Relaxed point defects in Mg6NbSb2N9 (C2/m)

Each is one defect in a periodic cell, named by the atoms that it adds and removes. Nearby atoms may have rearranged, and its site needn't be the most stable one. Unless it was free, the lattice is the bulk crystal's, which may come from another functional.

Mg in place of one N atom (Mg25N35Nb4Sb8, charge +1), loosely relaxed in r2SCAN+rVV10:
72
Lattice="0 -9.2996 0 6.2511 -4.6498 5.0783 -3.5964 0 10.1512" pbc="T T T"
N 0.914 -7.703 1.321
N 0.997 -4.638 1.382
N 0.854 -1.639 1.37
Sb 1.81 -6.236 2.529
Mg 1.785 -9.275 2.551
Sb 1.793 -3.094 2.571
N -0.136 -9.266 3.708
N 0.028 -6.296 3.712
N 2.695 -7.678 3.771
N 2.725 -10.98 3.881
N 2.592 -4.588 3.916
N 0.161 -3.045 3.969
Mg 4.129 -12.409 5.01
Mg 0.585 -5.022 5.044
Mg 0.537 -10.424 5.104
Mg 3.565 -9.313 5.114
Mg 6.233 -7.784 5.089
Mg 0.863 -7.747 5.092
Mg 3.576 -6.165 5.076
Mg -1.787 -3.152 5.067
Mg 1.83 -3.074 5.282
N 4.564 -10.897 6.369
N 1.757 -9.205 6.361
N -0.949 -7.692 6.404
N 1.724 -6.174 6.441
N -0.968 -4.78 6.362
N 4.559 -4.657 6.372
N -1.064 -1.508 6.365
N 4.423 -7.704 6.453
Nb -2.664 -7.887 7.55
Nb 5.331 -6.075 7.546
Nb 5.336 -12.28 7.632
Sb 2.623 -10.855 7.589
Mg 5.35 -9.268 7.609
Sb 2.654 -7.733 7.617
Sb 0.014 -3.141 7.601
Nb -2.634 -1.638 7.588
Mg -0.024 -9.284 7.686
Sb -0.064 -6.2 7.677
Mg 2.681 -4.715 7.755
N 3.625 -12.367 8.813
N -1.88 -9.309 8.841
N 3.471 -9.323 8.781
N 0.913 -7.682 8.831
N 3.624 -6.29 8.825
N -1.726 -3.06 8.81
N 0.879 -10.863 8.87
N -1.732 -6.229 8.865
N 0.857 -4.681 8.895
Mg -3.486 -9.349 10.147
Mg -3.446 -6.156 10.123
Mg 4.355 -4.618 10.118
Mg 4.289 -10.851 10.204
Mg -0.894 -10.829 10.158
Mg 1.749 -9.301 10.173
Mg -0.933 -7.766 10.173
Mg 1.774 -6.182 10.186
Mg -0.881 -4.649 10.158
Mg 1.734 -3.106 10.165
N 2.59 -10.904 11.481
N 0.026 -9.305 11.538
N 2.611 -7.699 11.493
N -0.031 -6.241 11.549
N 2.711 -4.618 11.461
N -0.064 -3.041 11.558
Sb 0.917 -10.848 12.689
Mg 3.552 -9.365 12.69
Sb 0.887 -7.741 12.733
Mg 0.919 -4.665 12.706
N 1.925 -12.316 13.858
N 1.696 -9.298 13.928
N 1.798 -6.264 13.931

Mg in place of one N atom (Mg25N35Nb4Sb8, charge +3), loosely relaxed in r2SCAN+rVV10:
72
Lattice="0 -9.2996 0 6.2511 -4.6498 5.0783 -3.5964 0 10.1512" pbc="T T T"
Mg -0.007 -9.202 0.045
N 0.837 -7.675 1.34
N 0.974 -4.658 1.324
N 0.838 -1.614 1.323
Nb -0.846 -1.476 2.428
Mg 1.802 -9.28 2.54
Sb 1.805 -6.213 2.538
Mg -0.862 -4.643 2.503
Nb -0.873 -7.72 2.643
Sb 1.822 -3.13 2.552
N 2.714 -10.911 3.736
N 2.755 -7.693 3.694
N 0.17 -3.078 3.68
N -0.107 -9.308 3.768
N 0.053 -6.264 3.773
N 2.669 -4.677 3.754
Mg -1.235 -3.169 4.932
Mg 0.962 -10.806 5.023
Mg 3.608 -6.197 5.039
Mg 6.225 -10.826 5.125
Mg 3.576 -9.287 5.085
Mg 0.869 -7.788 5.103
Mg 6.216 -7.812 5.082
Mg -1.801 -6.141 5.085
Mg 1.007 -4.709 5.072
Mg 3.591 -3.124 5.106
N 4.399 -10.885 6.442
N 1.826 -9.29 6.422
N -0.943 -7.696 6.443
N 4.423 -7.707 6.416
N 1.75 -6.259 6.438
N -0.842 -4.66 6.382
N 4.548 -4.665 6.414
N 1.735 -3.04 6.404
N -1.025 -1.676 6.378
Sb 2.658 -10.876 7.581
Mg -0.029 -9.311 7.567
Sb 2.699 -7.735 7.574
Sb -0.005 -6.21 7.612
Mg 2.679 -4.644 7.618
Sb -0.051 -3.087 7.574
Mg -2.682 -4.699 7.694
Nb -2.707 -1.407 7.798
N 3.59 -12.323 8.836
N 0.846 -10.954 8.75
N -1.885 -9.3 8.845
N -1.759 -6.266 8.808
N 0.751 -4.585 8.776
N -1.831 -3.061 8.777
N 0.988 -7.646 8.94
N 3.624 -6.36 8.909
N 3.416 -9.243 8.967
Mg 1.494 -9.682 10.067
Mg -1.021 -4.608 10.111
Mg 1.781 -3.11 10.125
Mg -0.94 -7.765 10.172
Mg 1.426 -5.744 10.181
Mg 4.427 -4.744 10.164
Mg -1 -1.576 10.204
Mg 2.739 -7.659 10.274
N 2.593 -10.899 11.47
N -0.003 -9.342 11.453
N -0.078 -6.225 11.481
N 2.708 -4.685 11.472
N -0.04 -3.039 11.491
Sb 0.919 -7.749 12.625
Nb 3.526 -12.319 12.664
Sb 0.836 -10.849 12.731
Mg 0.866 -4.628 12.738
N 1.828 -12.32 13.918
N 1.702 -9.315 13.898
N 1.826 -6.242 13.92

Mg in place of one N atom (Mg25N35Nb4Sb8, charge +5), loosely relaxed in r2SCAN+rVV10:
72
Lattice="0 -9.2996 0 6.2511 -4.6498 5.0783 -3.5964 0 10.1512" pbc="T T T"
Mg 0.025 -9.192 0.078
Mg -0.013 -6.191 0.053
N 0.982 -4.659 1.31
N 0.872 -1.6 1.312
N 0.848 -7.672 1.359
Mg -0.86 -4.643 2.484
Sb 1.825 -3.114 2.534
Nb -0.86 -1.489 2.459
Mg 1.752 -9.3 2.556
Nb -0.895 -7.742 2.624
Sb 1.749 -6.184 2.558
N 2.734 -10.896 3.719
N 2.668 -4.676 3.749
N 0.174 -3.061 3.663
N -0.119 -9.305 3.766
N 2.646 -7.701 3.778
N 0.029 -6.249 3.768
Mg -1.232 -3.272 4.909
Mg 0.953 -10.816 5.009
Mg 3.562 -9.329 5.119
Mg 0.854 -7.789 5.096
Mg 6.227 -7.794 5.093
Mg -1.776 -6.159 5.064
Mg 3.576 -6.166 5.089
Mg 1.018 -4.709 5.075
Mg 3.598 -3.126 5.094
N 4.395 -10.873 6.436
N 1.817 -9.303 6.44
N 4.429 -7.717 6.381
N 1.754 -6.26 6.436
N -0.832 -4.688 6.394
N 4.566 -4.654 6.399
N 1.718 -3.037 6.393
N -1.118 -1.741 6.351
N -0.936 -7.715 6.454
Sb 2.715 -7.738 7.539
Sb 2.65 -10.895 7.571
Mg -0.002 -9.288 7.595
Sb 0.018 -6.207 7.615
Mg 2.676 -4.644 7.618
Sb -0.059 -3.099 7.565
Mg -2.64 -4.736 7.703
Nb -2.657 -1.369 7.802
N 0.834 -10.942 8.741
N 3.578 -12.319 8.83
N -1.752 -6.29 8.823
N 3.681 -6.327 8.821
N 0.738 -4.572 8.773
N -1.846 -3.07 8.752
N -1.862 -9.311 8.872
N 3.428 -9.187 9.016
N 1.004 -7.605 8.965
Mg 1.569 -9.681 10.043
Mg 2.751 -7.506 10.149
Mg -1.061 -4.559 10.084
Mg 1.786 -3.108 10.106
Mg -0.918 -7.758 10.194
Mg 1.312 -5.684 10.225
Mg 4.423 -4.741 10.152
Mg -0.975 -1.578 10.19
N 2.613 -10.917 11.465
N 0.124 -9.273 11.473
N -0.058 -6.291 11.546
N 2.706 -4.752 11.46
N -0.027 -3.041 11.475
Nb 3.549 -12.294 12.655
Sb 0.864 -10.878 12.726
Sb 0.723 -7.766 12.816
Mg 0.873 -4.638 12.762
N 1.719 -9.292 13.848
N 1.816 -6.324 13.849
N 1.844 -12.333 13.917

Mg in place of one N atom (Mg25N35Nb4Sb8, charge -1), loosely relaxed in r2SCAN+rVV10:
72
Lattice="0 -9.2996 0 6.2511 -4.6498 5.0783 -3.5964 0 10.1512" pbc="T T T"
N 0.877 -7.707 1.313
N 1.003 -4.605 1.333
N 0.838 -1.583 1.338
Nb -0.86 -1.365 2.479
Mg 1.797 -9.267 2.553
Sb 1.739 -6.211 2.559
Sb 1.764 -3.081 2.613
N 2.699 -7.668 3.739
N 0.012 -6.292 3.688
N 2.725 -10.883 3.762
N 0.064 -3.038 3.817
N -0.041 -9.276 3.867
N 2.546 -4.616 3.851
Mg 0.33 -4.787 4.82
Mg 3.99 -12.095 4.958
Mg 3.669 -6.253 5.046
Mg 0.805 -10.708 5.051
Mg -1.733 -9.283 5.131
Mg 3.566 -9.238 5.102
Mg 6.234 -7.76 5.095
Mg 0.838 -7.745 5.07
Mg 2.325 -4.193 5.866
N 4.545 -10.781 6.344
N -1.01 -4.77 6.337
N 4.298 -4.561 6.278
N 1.793 -9.184 6.372
N -0.944 -7.68 6.433
N 4.389 -7.702 6.378
N -1.005 -1.548 6.384
N 1.723 -6.067 6.478
Sb 2.738 -10.876 7.514
Mg 5.32 -9.268 7.518
Nb 5.358 -12.542 7.588
Mg 0.032 -9.279 7.648
Sb 2.707 -7.731 7.609
Sb 0.046 -3.088 7.621
Nb -2.606 -1.598 7.601
Sb -0.057 -6.169 7.652
Mg 2.705 -4.769 8.153
N -1.901 -9.297 8.838
N 3.477 -9.329 8.794
N 0.916 -7.664 8.81
N -1.75 -6.22 8.85
N -1.733 -3.047 8.809
N 3.632 -12.391 8.881
N 0.878 -10.854 8.874
N 3.643 -6.327 8.887
N 0.83 -4.691 8.978
Mg 1.756 -9.302 10.124
Mg -3.488 -6.119 10.145
Mg 1.737 -12.372 10.174
Mg 4.317 -10.881 10.153
Mg -0.924 -10.809 10.157
Mg -0.948 -7.752 10.16
Mg 4.412 -7.773 10.158
Mg 1.731 -6.21 10.235
Mg -0.902 -4.631 10.17
N 2.588 -10.893 11.474
N 0.028 -9.266 11.477
N 2.602 -7.681 11.496
N -0.068 -6.23 11.545
N 2.729 -4.612 11.467
N -0.083 -3.022 11.551
Nb 3.571 -12.499 12.632
Sb 0.892 -10.81 12.64
Mg 3.546 -9.333 12.673
Sb 0.873 -7.714 12.705
Mg 0.881 -4.64 12.718
N 1.878 -12.292 13.859
N 1.692 -9.273 13.883
N 1.794 -6.248 13.912
Mg 2.662 -13.935 15.184

Mg in place of one N atom (Mg25N35Nb4Sb8, charge +2, atomic moments summing to 0.8 μB), loosely relaxed in r2SCAN+rVV10:
72
Lattice="0 -9.2996 0 6.2511 -4.6498 5.0783 -3.5964 0 10.1512" pbc="T T T"
N 0.879 -7.69 1.325
N 0.987 -4.645 1.38
N 0.85 -1.632 1.37
Sb 1.813 -6.226 2.533
Mg 1.786 -9.284 2.558
Nb -0.897 -7.661 2.551
Sb 1.794 -3.093 2.554
N -0.159 -9.25 3.718
N 0.014 -6.295 3.708
N 2.686 -7.679 3.768
N 2.729 -10.979 3.858
N 2.598 -4.59 3.909
N 0.163 -3.036 3.956
Mg 4.135 -12.435 4.999
Mg 0.612 -5.027 5.037
Mg 0.526 -10.428 5.097
Mg 3.56 -9.324 5.11
Mg 0.863 -7.753 5.097
Mg 6.236 -7.792 5.09
Mg 3.572 -6.17 5.075
Mg -1.784 -3.139 5.068
Mg 1.841 -3.061 5.239
N 4.476 -10.908 6.381
N 1.77 -9.251 6.379
N -0.944 -7.678 6.399
N 1.73 -6.197 6.44
N -0.911 -4.718 6.393
N 4.567 -4.668 6.372
N -1.021 -1.555 6.395
N 4.423 -7.707 6.454
Nb 5.326 -6.103 7.538
Sb 2.637 -10.849 7.61
Mg 5.344 -9.279 7.613
Nb -2.655 -7.878 7.565
Sb 2.657 -7.736 7.627
Mg -2.698 -4.706 7.619
Sb -0.012 -3.115 7.627
Nb -2.667 -1.638 7.607
Mg -0.024 -9.286 7.683
Sb -0.05 -6.203 7.681
Mg 2.682 -4.714 7.74
N 3.591 -12.354 8.803
N 0.881 -10.885 8.849
N -1.874 -9.3 8.84
N 3.47 -9.32 8.797
N 0.917 -7.683 8.833
N 3.622 -6.287 8.829
N -1.737 -3.05 8.831
N -1.728 -6.225 8.859
N 0.85 -4.659 8.868
Mg -3.455 -6.143 10.111
Mg 4.352 -4.616 10.115
Mg -0.898 -10.82 10.169
Mg 4.302 -10.844 10.201
Mg -3.482 -9.353 10.152
Mg 1.753 -9.292 10.186
Mg -0.931 -7.762 10.174
Mg 1.781 -6.181 10.184
Mg -0.885 -4.645 10.158
Mg 1.746 -3.108 10.17
N 2.6 -10.89 11.475
N 0.021 -9.301 11.532
N 2.613 -7.697 11.499
N -0.032 -6.243 11.547
N 2.733 -4.63 11.467
N -0.056 -3.043 11.547
Sb 0.917 -10.848 12.682
Sb 0.874 -7.747 12.728
Mg 0.917 -4.662 12.696
N 1.932 -12.313 13.852
N 1.691 -9.297 13.928
N 1.812 -6.265 13.925

Mg in place of one N atom (Mg25N35Nb4Sb8, charge +4, atomic moments summing to 0.5 μB), loosely relaxed in r2SCAN+rVV10:
72
Lattice="0 -9.2996 0 6.2511 -4.6498 5.0783 -3.5964 0 10.1512" pbc="T T T"
Mg -0.015 -6.184 0.047
Mg 0.006 -9.194 0.057
N 0.844 -7.673 1.347
N 0.983 -4.659 1.317
N 0.853 -1.603 1.319
Nb -0.851 -1.484 2.436
Mg 1.776 -9.287 2.547
Sb 1.778 -6.2 2.545
Mg -0.863 -4.642 2.497
Sb 1.821 -3.122 2.546
Nb -0.887 -7.729 2.637
N 2.724 -10.903 3.727
N 2.691 -7.695 3.744
N 2.667 -4.677 3.748
N 0.172 -3.072 3.674
N -0.115 -9.308 3.765
N 0.044 -6.257 3.77
Mg -1.235 -3.194 4.924
Mg 0.961 -10.808 5.017
Mg 3.569 -9.306 5.107
Mg 0.861 -7.79 5.103
Mg 6.228 -7.803 5.088
Mg 3.589 -6.18 5.065
Mg -1.788 -6.144 5.072
Mg 1.008 -4.705 5.074
Mg 3.593 -3.124 5.103
N 4.404 -10.88 6.435
N 1.822 -9.295 6.428
N 4.427 -7.709 6.402
N 1.75 -6.259 6.439
N -0.841 -4.667 6.383
N 4.554 -4.663 6.406
N 1.729 -3.037 6.402
N -1.052 -1.69 6.375
N -0.942 -7.7 6.452
Sb 2.663 -10.88 7.576
Mg -0.017 -9.305 7.573
Sb 2.708 -7.737 7.558
Sb 0.002 -6.206 7.614
Mg 2.678 -4.644 7.615
Sb -0.053 -3.096 7.571
Mg -2.66 -4.709 7.697
Nb -2.67 -1.386 7.79
N 0.843 -10.954 8.746
N 3.587 -12.325 8.833
N -1.757 -6.276 8.813
N 0.748 -4.58 8.776
N -1.836 -3.062 8.768
N -1.878 -9.311 8.86
N 0.994 -7.637 8.948
N 3.643 -6.354 8.886
N 3.418 -9.232 8.976
Mg 1.519 -9.692 10.057
Mg -1.029 -4.591 10.098
Mg 1.783 -3.112 10.117
Mg -0.931 -7.759 10.176
Mg 2.734 -7.627 10.22
Mg 1.4 -5.724 10.188
Mg 4.427 -4.742 10.157
Mg -0.99 -1.582 10.197
N 2.601 -10.904 11.468
N 0.055 -9.301 11.471
N -0.056 -6.26 11.506
N 2.712 -4.706 11.471
N -0.035 -3.037 11.486
Nb 3.533 -12.306 12.65
Sb 0.85 -10.863 12.729
Sb 0.792 -7.751 12.743
Mg 0.872 -4.635 12.745
N 1.833 -12.323 13.917
N 1.706 -9.294 13.869
N 1.819 -6.289 13.879

Mg in place of one Nb atom (Mg25N36Nb3Sb8, charge -3), loosely relaxed in r2SCAN+rVV10:
72
Lattice="0 -9.2996 0 6.2511 -4.6498 5.0783 -3.5964 0 10.1512" pbc="T T T"
Mg 0.007 -9.244 0.056
N 0.925 -7.686 1.289
N 0.977 -4.637 1.297
N 0.853 -1.62 1.318
Mg 1.749 -9.272 2.524
Sb 1.707 -6.242 2.55
Mg -0.898 -4.655 2.537
Nb -0.896 -1.347 2.538
Sb 1.751 -3.104 2.562
N 2.709 -10.914 3.721
N 2.725 -7.702 3.735
N 2.645 -4.658 3.731
N -0.061 -9.362 3.8
N 0.065 -6.209 3.788
N 0.05 -3.077 3.753
Mg 0.842 -7.78 5.035
Mg -1.761 -6.204 4.997
Mg 0.887 -4.666 5.029
Mg -1.762 -3.128 5.032
Mg 3.611 -12.43 5.114
Mg 3.566 -9.314 5.118
Mg 6.215 -7.779 5.116
Mg 3.59 -6.191 5.082
Mg 0.863 -1.54 5.068
Mg 6.212 -10.854 5.157
N 4.384 -10.86 6.363
N 1.813 -9.303 6.412
N -0.959 -7.686 6.405
N 4.404 -7.728 6.403
N 1.744 -6.264 6.426
N -0.831 -4.654 6.412
N 4.513 -4.713 6.352
N 1.728 -3.055 6.411
N -0.961 -1.628 6.412
Mg 5.351 -12.342 7.615
Sb 2.741 -10.898 7.602
Mg 0.005 -9.306 7.602
Sb 2.699 -7.749 7.588
Sb 0.008 -6.21 7.611
Mg -2.697 -4.651 7.612
Mg 2.704 -4.625 7.626
Sb -0.001 -3.097 7.622
Nb -2.696 -1.535 7.609
N 0.889 -10.9 8.802
N -1.913 -9.302 8.831
N 0.902 -7.696 8.811
N 3.6 -6.269 8.831
N -1.743 -6.249 8.8
N 0.817 -4.663 8.838
N -1.751 -3.054 8.822
N 3.528 -12.337 8.863
N 3.475 -9.289 8.851
Mg 4.447 -13.891 10.096
Mg 1.805 -12.409 10.128
Mg 1.796 -6.186 10.141
Mg -0.913 -4.659 10.145
Mg 1.77 -9.307 10.157
Mg -0.948 -7.758 10.174
Mg -0.942 -1.534 10.16
N 2.599 -10.9 11.5
N 0.039 -9.309 11.464
N 2.612 -7.705 11.48
N -0.031 -6.251 11.499
N 2.77 -4.651 11.47
N -0.048 -3.042 11.492
Nb 3.551 -12.4 12.692
Sb 0.852 -10.856 12.691
Sb 0.863 -7.745 12.679
Mg 0.854 -4.656 12.697
N 1.813 -12.336 13.898
N 1.689 -9.303 13.89
N 1.818 -6.276 13.89

Nb in place of one N atom (Mg24N35Nb5Sb8, charge +2), loosely relaxed in r2SCAN+rVV10:
72
Lattice="0 -9.2996 0 6.2511 -4.6498 5.0783 -3.5964 0 10.1512" pbc="T T T"
N 0.885 -7.694 1.258
N 0.865 -1.618 1.339
N 0.984 -4.638 1.374
Mg 1.78 -9.257 2.476
Sb 1.789 -6.262 2.464
Sb 1.808 -3.096 2.563
N -0.014 -6.382 3.605
N -0.144 -9.243 3.677
N 2.69 -7.669 3.744
N 2.652 -10.917 3.825
N 0.068 -2.953 3.809
N 2.485 -4.588 3.957
Mg 0.895 -10.269 4.935
Mg 3.786 -12.413 4.982
Mg 0.824 -7.85 5.043
Mg 3.62 -6.178 5.046
Mg 0.821 -5.466 4.984
Mg 3.62 -9.265 5.102
Nb 1.007 -3.255 5.563
N -0.727 -4.721 6.243
N 4.465 -10.888 6.343
N 4.56 -4.665 6.333
N 1.821 -9.165 6.389
N -0.927 -7.67 6.378
N 4.455 -7.7 6.427
N -0.914 -1.624 6.352
N 1.815 -6.211 6.492
Nb 5.268 -12.36 7.524
Sb 2.579 -10.907 7.487
Nb 5.353 -6.12 7.485
Nb -2.623 -1.477 7.516
Mg 5.34 -9.316 7.588
Sb 2.699 -7.753 7.648
Nb -2.62 -7.729 7.566
Mg -2.666 -4.628 7.601
Mg 0.009 -9.269 7.657
Sb 0.004 -6.171 7.663
Mg 2.724 -4.727 7.776
Sb -0.025 -3.035 7.941
N 3.601 -12.364 8.785
N 3.47 -9.362 8.756
N -1.875 -9.301 8.806
N 0.907 -7.67 8.821
N 3.638 -6.294 8.831
N -1.735 -6.234 8.816
N 0.874 -4.676 8.943
N -1.773 -3.076 8.891
N 0.896 -10.817 8.951
Mg 4.362 -10.826 10.111
Mg -3.548 -9.282 10.083
Mg -0.907 -7.778 10.145
Mg -3.546 -6.164 10.113
Mg 4.44 -4.654 10.098
Mg -3.567 -3.117 10.125
Mg 1.825 -12.404 10.199
Mg -0.939 -10.784 10.215
Mg 1.768 -9.304 10.177
Mg 4.419 -7.79 10.155
Mg 1.794 -6.205 10.176
Mg -0.893 -4.676 10.201
N 2.64 -10.896 11.495
N 0.038 -9.29 11.525
N 2.641 -7.706 11.489
N -0.029 -6.232 11.527
N 2.778 -4.647 11.462
N -0.041 -3.039 11.561
Sb 0.904 -10.835 12.698
Sb 0.908 -7.732 12.701
Mg 0.935 -4.646 12.687
N 1.845 -12.322 13.869
N 1.709 -9.295 13.909
N 1.831 -6.254 13.873

Nb in place of one N atom (Mg24N35Nb5Sb8, charge +4), loosely relaxed in r2SCAN+rVV10:
72
Lattice="0 -9.2996 0 6.2511 -4.6498 5.0783 -3.5964 0 10.1512" pbc="T T T"
Mg -0.011 -9.224 0.055
N 0.939 -4.637 1.342
N 0.841 -1.583 1.312
N 0.805 -7.672 1.357
Nb -0.877 -7.784 2.548
Mg -0.866 -4.673 2.482
Nb -0.773 -1.521 2.451
Mg 1.825 -9.277 2.564
Sb 1.767 -6.206 2.601
Sb 1.85 -3.146 2.557
N 2.719 -10.918 3.727
N 2.768 -7.703 3.717
N 0.17 -3.015 3.652
N -0.108 -9.291 3.78
N 0.05 -6.223 3.802
N 2.679 -4.667 3.786
Mg 0.915 -10.829 5.018
Mg -1.064 -3.595 4.951
Mg 6.211 -10.811 5.121
Mg 3.558 -9.306 5.06
Mg -1.784 -9.207 5.11
Mg 0.853 -7.789 5.086
Mg 6.198 -7.828 5.094
Mg 3.634 -6.209 5.066
Mg 1.13 -4.809 5.148
Mg 3.596 -3.12 5.08
N -1.155 -1.829 6.309
N 1.806 -9.333 6.428
N 4.559 -4.619 6.429
N 1.691 -3.072 6.396
N 4.373 -10.87 6.451
N -0.93 -7.738 6.455
N 4.408 -7.693 6.474
N 1.775 -6.302 6.474
N -0.814 -4.78 6.469
Sb 2.625 -10.937 7.558
Mg -0.049 -9.319 7.599
Sb 2.664 -7.811 7.558
Sb 0.008 -6.249 7.644
Mg 2.662 -4.621 7.633
Sb -0.095 -3.113 7.596
Mg -2.697 -4.739 7.692
Nb -2.757 -1.433 7.874
N 0.84 -10.914 8.743
N 3.556 -12.287 8.846
N -1.773 -6.296 8.833
N 3.607 -6.072 8.806
N 0.721 -4.569 8.785
N -1.856 -3.074 8.799
N -1.864 -9.281 8.865
N 1.041 -7.63 8.964
N 3.492 -9.077 9.087
Mg 1.598 -9.532 10.067
Mg -1.105 -4.571 10.12
Mg 1.771 -3.101 10.131
Mg 4.437 -10.871 10.18
Mg -0.979 -7.781 10.225
Mg 1.152 -5.732 10.25
Mg -0.953 -1.543 10.207
Nb 3.127 -7.091 10.3
N 0.006 -9.335 11.445
N 2.685 -4.824 11.44
N 2.604 -10.92 11.482
N -0.197 -6.227 11.54
N -0.039 -3.051 11.488
Sb 0.934 -7.741 12.596
Nb 3.528 -12.352 12.745
Sb 0.853 -10.841 12.701
Mg 0.852 -4.643 12.764
N 1.827 -12.343 13.912
N 1.698 -9.329 13.914
N 1.813 -6.221 14.003

Nb in place of one N atom (Mg24N35Nb5Sb8, charge +6), loosely relaxed in r2SCAN+rVV10:
72
Lattice="0 -9.2996 0 6.2511 -4.6498 5.0783 -3.5964 0 10.1512" pbc="T T T"
Mg -0.001 -9.218 0.033
N 0.803 -7.676 1.346
N 0.963 -4.658 1.329
N 0.86 -1.585 1.294
Nb -0.741 -1.458 2.411
Mg -0.817 -4.65 2.469
Sb 1.844 -3.153 2.545
Mg 1.831 -9.28 2.556
Nb -0.848 -7.728 2.568
Sb 1.785 -6.206 2.584
N 0.15 -3.057 3.631
N 2.717 -10.928 3.727
N 2.74 -7.707 3.727
N -0.108 -9.311 3.761
N 0.033 -6.25 3.779
N 2.668 -4.672 3.777
Mg 0.941 -10.83 4.977
Mg 3.591 -9.333 5.023
Mg 3.654 -6.178 5.004
Mg -1.077 -3.35 5.02
Mg 6.228 -10.809 5.112
Mg 0.831 -7.792 5.06
Mg 6.219 -7.825 5.059
Mg -1.771 -6.215 5.108
Mg 1.062 -4.764 5.092
Mg 3.591 -3.14 5.082
Mg -1.802 -0.023 5.105
N -1.104 -1.749 6.322
N 4.376 -10.871 6.443
N 4.473 -7.729 6.385
N 1.744 -6.268 6.444
N -0.815 -4.728 6.42
N 4.547 -4.662 6.422
N 1.676 -3.064 6.37
N 1.824 -9.308 6.459
N -0.896 -7.724 6.469
Sb 2.75 -7.737 7.341
Sb 2.624 -10.976 7.52
Mg -0.077 -9.368 7.531
Sb -0.023 -6.199 7.616
Mg 2.67 -4.629 7.618
Sb -0.095 -3.102 7.598
Mg -2.698 -4.716 7.657
Nb -2.749 -1.433 7.8
N 0.86 -10.919 8.725
N 3.563 -12.288 8.831
N -1.875 -9.316 8.828
N -1.755 -6.284 8.821
N 3.607 -6.22 8.81
N 0.737 -4.58 8.763
N -1.852 -3.069 8.775
N 1.032 -7.534 9.117
N 3.468 -9.059 9.223
Nb 2.757 -7.437 10.02
Mg 1.825 -12.389 10.116
Mg 1.531 -9.733 10.141
Mg -1.121 -4.579 10.081
Mg -0.984 -7.774 10.224
Mg -0.99 -1.568 10.191
Mg 1.193 -5.542 10.364
N 2.612 -10.938 11.483
N 0.008 -9.345 11.455
N -0.154 -6.26 11.549
N 2.705 -4.723 11.451
N -0.027 -3.066 11.48
Sb 0.91 -7.759 12.626
Nb 3.523 -12.337 12.722
Sb 0.846 -10.864 12.717
Mg 0.857 -4.62 12.806
N 1.839 -12.334 13.927
N 1.707 -9.323 13.876
N 1.815 -6.249 13.93

Nb in place of one N atom (Mg24N35Nb5Sb8, charge +8), loosely relaxed in r2SCAN+rVV10:
72
Lattice="0 -9.2996 0 6.2511 -4.6498 5.0783 -3.5964 0 10.1512" pbc="T T T"
Mg -0.014 -9.177 0.064
N 0.967 -4.63 1.332
N 0.878 -1.551 1.258
N 0.798 -7.66 1.382
Mg -0.857 -4.677 2.422
Nb -0.71 -1.554 2.4
Nb -0.892 -7.824 2.533
Mg 1.773 -9.294 2.592
Sb 1.691 -6.175 2.628
Sb 1.878 -3.146 2.56
N 0.174 -2.965 3.623
N 2.744 -10.912 3.707
N -0.105 -9.269 3.766
N 2.63 -7.715 3.836
N -0.011 -6.135 3.834
N 2.69 -4.674 3.773
Mg -0.962 -3.774 4.898
Mg 3.62 -12.421 5.047
Mg 0.929 -10.81 4.982
Mg 3.53 -9.342 5.107
Mg -1.765 -9.099 5.055
Mg 0.845 -7.774 5.082
Mg 6.215 -7.836 5.1
Mg 3.613 -6.172 5.119
Mg 6.201 -10.81 5.156
Mg 1.199 -4.823 5.162
N -1.272 -1.991 6.187
N 4.361 -10.856 6.434
N 4.55 -4.6 6.41
N 1.635 -3.062 6.371
N 1.807 -9.328 6.472
N -0.953 -7.767 6.479
N 4.43 -7.693 6.452
N 1.794 -6.299 6.471
N -0.817 -4.793 6.518
Sb 2.606 -10.967 7.52
Sb 2.687 -7.798 7.537
Sb 0.055 -6.231 7.617
Mg 2.654 -4.595 7.62
Sb -0.076 -3.139 7.605
Mg 0.022 -9.232 7.687
Mg -2.666 -4.716 7.672
Nb -2.639 -7.56 7.751
Nb -2.73 -1.424 7.921
N 0.824 -10.896 8.734
N 3.683 -6.028 8.695
N 3.527 -12.281 8.843
N 0.723 -4.574 8.809
N -1.849 -3.047 8.758
N -1.875 -9.289 8.869
N -1.771 -6.26 8.897
N 1.023 -7.575 8.962
N 3.461 -8.874 9.241
Mg 1.642 -9.513 10.079
Mg -1.105 -4.488 10.113
Mg 1.732 -3.12 10.108
Mg 4.416 -10.894 10.182
Mg -0.912 -10.83 10.215
Nb 3.31 -6.906 10.229
Mg 0.997 -5.868 10.202
Mg -0.998 -7.81 10.294
N 2.598 -5.243 11.295
N 2.63 -10.953 11.496
N 0.102 -9.276 11.484
N -0.022 -3.059 11.468
N -0.186 -6.334 11.637
Sb 0.88 -10.876 12.692
Mg 0.852 -4.681 12.727
Sb 0.679 -7.782 12.839
N 1.844 -12.377 13.882
N 1.714 -9.281 13.858
N 1.798 -6.318 13.919
